Relaxed structures: Imma Zn2SnO4(100) [spinel (110)] on F-43m SiC(110)

1 cell of Zn2SnO4(100) on 4 of SiC(110), with [010] along [1-10]; the film is strained by +0.5% and −1.3% in the plane and +0.3% along its normal. The learned potential PET-MAD placed the film on the substrate, for up to three pairs of terminations. DFT then relaxed up to 6 Å on each side of the interface, with the rest of the substrate held and the rest of the film rigid, and the same atoms of each slab alone.

The interface (48 C, 64 O, 48 Si, 16 Sn and 32 Zn atoms), relaxed in r2SCAN+rVV10:
208
Lattice="6.1523 0 0 0 8.7007 0 0 0 57.6" pbc="T T F"
C 3.074 1.129 7.24
C 6.15 1.129 7.24
C 3.074 5.479 7.24
C 6.15 5.479 7.24
Si 1.534 1.952 7.478
Si 4.611 1.952 7.478
Si 1.534 6.303 7.478
Si 4.611 6.303 7.478
Si 3.075 0.003 8.709
Si 6.151 0.003 8.709
C 1.536 3.291 8.747
C 4.612 3.291 8.747
Si 3.075 4.353 8.709
Si 6.151 4.353 8.709
C 1.536 7.641 8.747
C 4.612 7.641 8.747
C 3.075 1.085 10.291
C 6.151 1.085 10.291
Si 1.537 2.173 10.318
Si 4.613 2.173 10.318
C 3.075 5.435 10.291
C 6.151 5.435 10.291
Si 1.537 6.523 10.318
Si 4.613 6.523 10.318
Si 3.075 0.003 11.832
Si 6.151 0.003 11.832
C 1.536 3.267 11.836
C 4.613 3.267 11.836
Si 3.075 4.353 11.832
Si 6.151 4.353 11.832
C 1.536 7.617 11.836
C 4.613 7.617 11.836
C 0 1.088 13.371
C 3.076 1.088 13.371
Si 1.538 2.175 13.371
Si 4.614 2.175 13.371
C 0 5.438 13.371
C 3.076 5.438 13.371
Si 1.538 6.526 13.371
Si 4.614 6.526 13.371
Si 0 0 14.909
Si 3.076 0 14.909
C 1.538 3.263 14.909
C 4.614 3.263 14.909
Si 0 4.35 14.909
Si 3.076 4.35 14.909
C 1.538 7.613 14.909
C 4.614 7.613 14.909
C 0 1.088 16.447
C 3.076 1.088 16.447
Si 1.538 2.175 16.447
Si 4.614 2.175 16.447
C 0 5.438 16.447
C 3.076 5.438 16.447
Si 1.538 6.526 16.447
Si 4.614 6.526 16.447
Si 0 0 17.985
Si 3.076 0 17.985
C 1.538 3.263 17.985
C 4.614 3.263 17.985
Si 0 4.35 17.985
Si 3.076 4.35 17.985
C 1.538 7.613 17.985
C 4.614 7.613 17.985
C 3.074 1.085 19.533
C 6.15 1.099 19.516
Si 1.541 2.179 19.525
Si 4.607 2.179 19.528
C 3.075 5.448 19.516
C 6.151 5.433 19.534
Si 1.532 6.529 19.528
Si 4.618 6.529 19.524
Si 3.065 4.352 21.028
Si 0 8.698 21.025
C 1.542 3.255 21.059
C 4.605 3.27 21.074
Si 0.007 4.349 21.09
C 1.528 7.606 21.066
C 4.617 7.613 21.058
Si 3.069 8.695 21.084
C 3.077 1.062 22.645
C 6.151 1.154 22.579
Si 1.567 2.182 22.645
Si 4.578 2.153 22.601
C 3.073 5.501 22.58
Si 4.642 6.524 22.612
C 6.145 5.421 22.65
Si 1.508 6.54 22.658
Si 2.994 4.196 23.825
Si 0.044 8.533 23.816
C 1.536 3.282 24.116
C 4.566 3.315 24.107
C 1.525 7.642 24.146
C 4.659 7.644 24.094
Si 0.025 4.286 24.199
Si 3.082 8.606 24.194
O 3.225 0.723 25.617
O 6.05 4.998 25.663
Zn 5.584 6.863 25.676
Sn 4.064 2.505 26.026
O 5.649 2.42 27.192
O 2.664 2.675 27.365
Zn 6.021 4.3 27.532
O 5.755 7.127 27.505
O 2.647 7.165 27.489
Zn 2.518 0.628 27.55
O 4.414 4.935 28.736
Sn 1.143 6.991 28.835
Sn 4.19 6.994 28.8
O 1.173 0.357 28.936
O 4.057 0.352 28.894
Zn 5.685 1.398 28.892
Zn 2.776 3.864 28.9
O 1.106 4.931 28.859
O 5.739 6.972 30.244
O 2.679 6.96 30.27
Zn 2.671 0.414 30.406
Zn 5.746 4.874 30.388
O 2.677 2.636 30.474
O 5.746 2.68 30.452
O 1.238 0.599 31.86
O 4.107 0.599 31.859
Sn 1.134 2.641 31.861
Sn 4.21 2.642 31.859
O 1.031 4.683 31.86
O 4.314 4.684 31.859
Zn 2.672 5.757 31.859
Zn 5.748 8.226 31.859
O 2.673 2.628 33.271
O 5.747 2.654 33.27
Zn 2.673 0.465 33.359
Zn 5.748 4.817 33.359
O 2.673 7.002 33.449
O 5.748 6.981 33.449
O 1.238 0.333 34.859
O 4.107 0.333 34.86
Zn 5.748 1.407 34.86
Zn 2.672 3.875 34.859
O 1.031 4.949 34.86
O 4.314 4.949 34.86
Sn 1.134 6.992 34.859
Sn 4.21 6.991 34.861
O 2.671 7.004 36.271
O 5.749 6.978 36.271
Zn 2.672 0.467 36.36
O 2.672 2.631 36.45
O 5.749 2.651 36.45
Zn 5.75 4.815 36.36
O 1.238 0.599 37.861
O 4.107 0.599 37.86
Sn 1.134 2.641 37.862
Sn 4.21 2.642 37.86
O 1.031 4.683 37.86
O 4.314 4.684 37.86
Zn 2.672 5.757 37.86
Zn 5.748 8.226 37.859
O 2.673 2.628 39.272
O 5.747 2.654 39.271
Zn 2.673 0.465 39.36
Zn 5.748 4.817 39.36
O 2.673 7.002 39.45
O 5.748 6.981 39.45
O 1.238 0.333 40.86
O 4.107 0.333 40.861
Zn 5.748 1.407 40.861
Zn 2.672 3.875 40.86
O 1.031 4.949 40.86
O 4.314 4.949 40.861
Sn 1.134 6.992 40.86
Sn 4.21 6.991 40.862
O 2.671 7.004 42.272
O 5.749 6.978 42.272
Zn 2.672 0.467 42.36
Zn 5.75 4.815 42.361
O 2.672 2.631 42.45
O 5.749 2.651 42.45
O 1.238 0.599 43.861
O 4.107 0.599 43.861
Sn 1.134 2.641 43.862
Sn 4.21 2.642 43.86
O 1.031 4.683 43.861
O 4.314 4.684 43.861
Zn 2.672 5.757 43.861
Zn 5.748 8.226 43.86
O 2.676 2.589 45.238
O 5.744 2.658 45.274
Zn 5.75 4.873 45.308
Zn 2.686 0.45 45.369
O 2.694 7.035 45.49
O 5.714 7.022 45.452
Zn 2.662 3.846 46.769
O 1.075 4.973 46.789
O 4.269 4.951 46.777
Sn 1.101 7.038 46.839
O 1.25 0.359 46.891
Sn 4.223 6.978 46.948
O 4.14 0.315 47.01
Zn 5.764 1.479 46.967
Zn 5.684 4.587 48.113
O 2.807 2.784 48.324
O 5.786 6.67 48.259
O 2.629 7.007 48.322
Zn 2.759 0.728 48.358
O 5.861 2.734 48.468
Zn 1.89 5.812 49.47
Sn 1.329 2.676 49.638
O 1.815 0.856 50.052
O 1.077 4.505 50.361

The strained slab of Imma Zn2SnO4(100) [spinel (110)] alone (64 O, 16 Sn and 32 Zn atoms), relaxed in r2SCAN+rVV10:
112
Lattice="6.1523 0 0 0 8.7007 0 0 0 38.4" pbc="T T F"
O 4.114 0.82 6.709
O 4.888 4.452 6.991
Sn 4.375 2.647 7.412
Zn 4.926 8.211 7.597
O 2.764 2.594 8.584
O 5.856 2.514 8.715
Zn 5.839 4.569 8.686
O 5.692 7.012 8.723
O 2.698 7.337 8.784
Zn 2.591 0.737 8.935
O 1.055 5.001 10.031
Zn 2.678 3.829 10.096
Sn 1.133 7.035 10.094
O 4.314 4.953 10.152
Sn 4.165 6.97 10.204
O 4.138 0.333 10.251
O 1.182 0.357 10.265
Zn 5.726 1.466 10.281
O 2.626 6.987 11.589
O 5.76 6.979 11.55
Zn 2.661 0.433 11.739
Zn 5.749 4.865 11.676
O 2.656 2.653 11.775
O 5.74 2.723 11.809
O 1.226 0.628 13.184
O 4.095 0.628 13.183
Sn 1.122 2.67 13.185
Sn 4.198 2.671 13.183
O 1.019 4.712 13.184
O 4.302 4.713 13.183
Zn 2.66 5.786 13.183
Zn 5.736 8.255 13.183
O 2.661 2.657 14.595
O 5.736 2.683 14.595
Zn 2.661 0.494 14.683
Zn 5.736 4.846 14.683
O 2.661 7.031 14.773
O 5.736 7.01 14.773
O 1.226 0.362 16.183
O 4.095 0.362 16.184
Zn 5.736 1.436 16.184
Zn 2.66 3.905 16.183
O 1.019 4.979 16.184
O 4.302 4.978 16.184
Sn 1.122 7.021 16.183
Sn 4.198 7.02 16.185
O 2.659 7.033 17.595
O 5.737 7.008 17.595
Zn 2.66 0.496 17.684
Zn 5.737 4.844 17.684
O 2.66 2.66 17.774
O 5.737 2.68 17.774
O 1.226 0.628 19.185
O 4.095 0.628 19.184
Sn 1.122 2.67 19.186
Sn 4.198 2.671 19.184
O 1.019 4.712 19.184
O 4.302 4.713 19.184
Zn 2.66 5.786 19.184
Zn 5.736 8.255 19.183
O 2.661 2.657 20.596
O 5.736 2.683 20.595
Zn 2.661 0.494 20.684
Zn 5.736 4.846 20.684
O 2.661 7.031 20.774
O 5.736 7.01 20.774
O 1.226 0.362 22.184
O 4.095 0.362 22.185
Zn 5.736 1.436 22.184
Zn 2.66 3.905 22.184
O 1.019 4.979 22.184
O 4.302 4.978 22.185
Sn 1.122 7.021 22.184
Sn 4.198 7.02 22.186
O 2.659 7.033 23.596
O 5.737 7.008 23.596
Zn 2.66 0.496 23.684
Zn 5.737 4.844 23.685
O 2.66 2.66 23.775
O 5.737 2.68 23.774
O 1.226 0.628 25.185
O 4.095 0.628 25.185
Sn 1.122 2.67 25.186
Sn 4.198 2.671 25.184
O 1.019 4.712 25.185
O 4.302 4.713 25.185
Zn 2.66 5.786 25.185
Zn 5.736 8.255 25.184
O 2.664 2.618 26.562
O 5.732 2.687 26.598
Zn 5.739 4.902 26.632
Zn 2.674 0.479 26.693
O 2.682 7.064 26.814
O 5.702 7.052 26.776
Zn 2.65 3.875 28.093
O 1.063 5.003 28.113
O 4.257 4.98 28.101
O 1.238 0.388 28.215
Sn 1.089 7.067 28.163
O 4.128 0.344 28.334
Zn 5.752 1.508 28.291
Sn 4.211 7.008 28.272
Zn 5.672 4.616 29.437
O 2.795 2.813 29.648
O 5.774 6.699 29.583
O 2.617 7.036 29.646
Zn 2.747 0.757 29.683
O 5.849 2.763 29.792
Zn 1.878 5.841 30.794
Sn 1.317 2.706 30.962
O 1.803 0.885 31.376
O 1.065 4.535 31.686

The interface (48 C, 64 O, 48 Si, 16 Sn and 32 Zn atoms), relaxed in r2SCAN+rVV10:
208
Lattice="6.1523 0 0 0 8.7007 0 0 0 56" pbc="T T F"
C 3.074 1.129 6.789
C 6.15 1.129 6.789
C 3.074 5.479 6.789
C 6.15 5.479 6.789
Si 1.534 1.952 7.026
Si 4.611 1.952 7.026
Si 1.534 6.303 7.026
Si 4.611 6.303 7.026
Si 3.075 0.003 8.258
Si 6.151 0.003 8.258
C 1.536 3.291 8.295
C 4.612 3.291 8.295
Si 3.075 4.353 8.258
Si 6.151 4.353 8.258
C 1.536 7.641 8.295
C 4.612 7.641 8.295
C 3.075 1.085 9.84
C 6.151 1.085 9.84
C 3.075 5.435 9.84
C 6.151 5.435 9.84
Si 1.537 2.173 9.866
Si 4.613 2.173 9.866
Si 1.537 6.523 9.866
Si 4.613 6.523 9.866
Si 3.075 0.003 11.38
Si 6.151 0.003 11.38
C 1.536 3.267 11.384
C 4.613 3.267 11.384
Si 3.075 4.353 11.38
Si 6.151 4.353 11.38
C 1.536 7.617 11.384
C 4.613 7.617 11.384
C 0 1.088 12.919
C 3.076 1.088 12.919
Si 1.538 2.175 12.919
Si 4.614 2.175 12.919
C 0 5.438 12.919
C 3.076 5.438 12.919
Si 1.538 6.526 12.919
Si 4.614 6.526 12.919
Si 0 0 14.457
Si 3.076 0 14.457
C 1.538 3.263 14.457
C 4.614 3.263 14.457
Si 0 4.35 14.457
Si 3.076 4.35 14.457
C 1.538 7.613 14.457
C 4.614 7.613 14.457
C 0 1.088 15.995
C 3.076 1.088 15.995
Si 1.538 2.175 15.995
Si 4.614 2.175 15.995
C 0 5.438 15.995
C 3.076 5.438 15.995
Si 1.538 6.526 15.995
Si 4.614 6.526 15.995
Si 0 0 17.533
Si 3.076 0 17.533
C 1.538 3.263 17.533
C 4.614 3.263 17.533
Si 0 4.35 17.533
Si 3.076 4.35 17.533
C 1.538 7.613 17.533
C 4.614 7.613 17.533
C 0 1.096 19.053
C 3.076 1.088 19.073
Si 1.542 2.191 19.074
Si 4.611 2.191 19.074
C 0 5.439 19.084
C 3.076 5.446 19.082
Si 1.538 6.519 19.078
Si 4.614 6.519 19.078
C 1.549 3.288 20.596
C 4.604 3.288 20.596
Si 0 4.363 20.642
Si 3.076 4.381 20.645
C 1.535 7.588 20.633
C 4.617 7.588 20.633
Si 0 8.681 20.552
Si 3.077 8.673 20.588
C 0.001 1.178 22.002
C 3.077 1.092 22.111
Si 1.555 2.207 22.142
Si 4.598 2.207 22.142
Si 1.532 6.507 22.231
Si 4.622 6.507 22.231
C 0 5.433 22.26
C 3.077 5.448 22.279
Si 0 0.023 23.339
Si 3.077 8.587 23.481
C 1.539 3.193 23.64
C 4.615 3.193 23.64
Si 0.001 4.107 23.679
Si 3.077 4.131 23.733
C 1.478 7.757 23.734
C 4.675 7.757 23.734
O 0.002 4.947 25.232
Zn 0.002 7.03 25.188
O 3.078 4.936 25.269
Sn 1.554 4.716 26.668
Sn 4.601 4.716 26.668
O 1.395 6.777 26.747
O 4.762 6.777 26.747
O 1.62 2.741 26.815
O 4.536 2.741 26.815
Zn 0.002 1.859 27.047
Zn 3.078 7.6 27.029
Zn 3.078 2.542 28.145
O 0.002 4.763 28.088
O 3.078 4.82 28.077
O 0.002 0.369 28.322
O 3.079 0.373 28.317
Zn 0.002 6.858 28.26
Sn 1.54 0.396 29.739
Sn 4.617 0.395 29.74
O 1.643 2.427 29.724
O 4.514 2.427 29.725
Zn 0.002 3.54 29.698
Zn 3.078 5.941 29.733
O 1.448 7.056 29.732
O 4.71 7.056 29.733
O 0.003 0.375 31.133
O 3.078 0.401 31.133
Zn 3.078 2.565 31.222
Zn 0.004 6.913 31.222
O 0.003 4.749 31.312
O 3.078 4.728 31.312
Zn 0.003 1.623 32.721
O 1.644 2.696 32.722
O 4.513 2.697 32.722
Sn 1.541 4.738 32.724
Sn 4.617 4.739 32.722
O 1.437 6.781 32.722
O 4.72 6.781 32.722
Zn 3.078 7.855 32.722
O 3.079 4.726 34.134
O 0.002 4.751 34.133
Zn 3.08 2.562 34.222
Zn 0.002 6.915 34.222
O 0.002 0.378 34.312
O 3.079 0.399 34.312
Sn 1.54 0.389 35.722
Sn 4.617 0.388 35.724
O 1.644 2.431 35.722
O 4.513 2.43 35.723
Zn 0.002 3.504 35.722
Zn 3.079 5.973 35.722
O 1.437 7.047 35.722
O 4.72 7.047 35.723
O 0.003 0.375 37.134
O 3.078 0.401 37.134
Zn 3.078 2.565 37.222
Zn 0.004 6.913 37.223
O 0.003 4.749 37.312
O 3.078 4.728 37.313
Zn 0.003 1.623 38.722
O 1.644 2.696 38.723
O 4.513 2.697 38.723
Sn 1.541 4.738 38.724
Sn 4.617 4.739 38.722
O 1.437 6.781 38.723
O 4.72 6.781 38.723
Zn 3.078 7.855 38.723
O 3.079 4.726 40.135
O 0.002 4.751 40.134
Zn 3.08 2.562 40.223
Zn 0.002 6.915 40.223
O 0.002 0.378 40.313
O 3.079 0.399 40.313
Sn 1.54 0.389 41.723
Sn 4.617 0.388 41.725
O 1.644 2.431 41.723
O 4.513 2.43 41.724
Zn 0.002 3.504 41.723
Zn 3.079 5.973 41.723
O 1.437 7.047 41.723
O 4.72 7.047 41.724
O 0.003 0.375 43.135
O 3.078 0.401 43.135
Zn 3.078 2.565 43.223
Zn 0.004 6.913 43.224
O 0.003 4.749 43.313
O 3.078 4.728 43.313
O 1.627 2.697 44.724
O 4.529 2.698 44.723
Sn 1.542 4.748 44.705
Sn 4.615 4.75 44.703
O 1.444 6.787 44.725
O 4.712 6.787 44.724
Zn 0.002 1.55 44.757
Zn 3.079 7.918 44.79
O 3.079 4.696 46.107
O 0.002 4.755 46.107
Zn 3.079 2.455 46.166
Zn 0.004 6.938 46.315
O 0.003 0.44 46.385
O 3.078 0.426 46.429
Zn 3.079 6.226 47.314
Zn 0.002 3.322 47.39
O 1.46 7.015 47.688
O 4.699 7.014 47.688
O 4.503 2.549 47.767
O 1.655 2.55 47.768
Sn 1.5 0.31 47.912
Sn 4.656 0.308 47.912
Zn 3.078 2.497 49.008
O 0.002 0.571 49.159
O 3.078 0.596 49.206

The strained slab of Imma Zn2SnO4(100) [spinel (110)] alone (64 O, 16 Sn and 32 Zn atoms), relaxed in r2SCAN+rVV10:
112
Lattice="6.1523 0 0 0 8.7007 0 0 0 38.4" pbc="T T F"
O 0.003 4.989 7.22
O 3.079 4.957 7.261
Zn 0.004 6.911 7.395
Sn 1.58 4.71 8.512
Sn 4.58 4.71 8.512
O 1.619 2.717 8.737
O 4.54 2.717 8.736
O 1.424 6.933 8.655
O 4.735 6.933 8.655
Zn 0.003 1.926 9.147
Zn 3.08 7.696 9.053
O 0.003 4.819 9.999
O 3.08 4.84 10.036
Zn 3.08 2.626 10.106
O 0.003 0.384 10.323
O 3.08 0.444 10.32
Zn 0.003 6.846 10.253
Zn 0.004 3.621 11.635
Sn 1.541 0.439 11.722
Sn 4.619 0.439 11.723
O 1.634 2.476 11.693
O 4.525 2.475 11.694
Zn 3.08 5.942 11.669
O 1.455 7.093 11.696
O 4.704 7.092 11.697
O 0.004 0.418 13.11
O 3.079 0.444 13.11
Zn 3.079 2.607 13.198
Zn 0.005 6.955 13.198
O 0.004 4.791 13.288
O 3.079 4.771 13.288
Zn 0.004 1.665 14.698
O 1.645 2.739 14.699
O 4.514 2.739 14.699
Sn 1.542 4.781 14.7
Sn 4.618 4.782 14.698
O 1.438 6.823 14.699
O 4.721 6.824 14.699
Zn 3.08 7.897 14.699
O 0.003 4.794 16.11
O 3.081 4.768 16.11
Zn 3.081 2.605 16.199
Zn 0.003 6.957 16.199
O 0.003 0.42 16.289
O 3.08 0.441 16.289
Sn 1.541 0.431 17.699
Sn 4.618 0.43 17.701
O 1.645 2.474 17.699
O 4.514 2.473 17.7
Zn 0.004 3.547 17.699
Zn 3.08 6.016 17.699
O 1.438 7.09 17.699
O 4.721 7.089 17.7
O 0.004 0.418 19.111
O 3.079 0.444 19.11
Zn 3.079 2.607 19.199
Zn 0.005 6.955 19.199
O 0.004 4.791 19.289
O 3.079 4.771 19.289
Zn 0.004 1.665 20.699
O 1.645 2.739 20.7
O 4.514 2.739 20.7
Sn 1.542 4.781 20.701
Sn 4.618 4.782 20.699
O 1.438 6.823 20.7
O 4.721 6.824 20.7
Zn 3.08 7.897 20.7
O 0.003 4.794 22.111
O 3.081 4.768 22.111
Zn 3.081 2.605 22.2
Zn 0.003 6.957 22.2
O 0.003 0.42 22.29
O 3.08 0.441 22.29
Sn 1.541 0.431 23.7
Sn 4.618 0.43 23.702
O 1.645 2.474 23.7
O 4.514 2.473 23.7
Zn 0.004 3.547 23.7
Zn 3.08 6.016 23.7
O 1.438 7.09 23.7
O 4.721 7.089 23.701
O 0.004 0.418 25.112
O 3.079 0.444 25.111
Zn 3.079 2.607 25.2
Zn 0.005 6.955 25.2
O 0.004 4.791 25.29
O 3.079 4.771 25.29
Zn 0.004 1.593 26.734
O 1.628 2.74 26.701
O 4.53 2.74 26.7
Sn 1.543 4.791 26.681
Sn 4.616 4.792 26.68
O 1.445 6.829 26.701
O 4.713 6.829 26.7
Zn 3.08 7.961 26.767
Zn 3.08 2.498 28.143
O 3.08 4.738 28.084
O 0.003 4.797 28.084
Zn 0.005 6.98 28.291
O 0.004 0.482 28.361
O 3.079 0.468 28.405
Zn 3.081 6.268 29.291
Zn 0.003 3.364 29.367
O 1.656 2.593 29.745
O 4.504 2.592 29.744
O 1.461 7.057 29.664
O 4.7 7.057 29.665
Sn 1.501 0.352 29.889
Sn 4.657 0.35 29.889
Zn 3.08 2.539 30.985
O 0.003 0.614 31.136
O 3.079 0.639 31.182
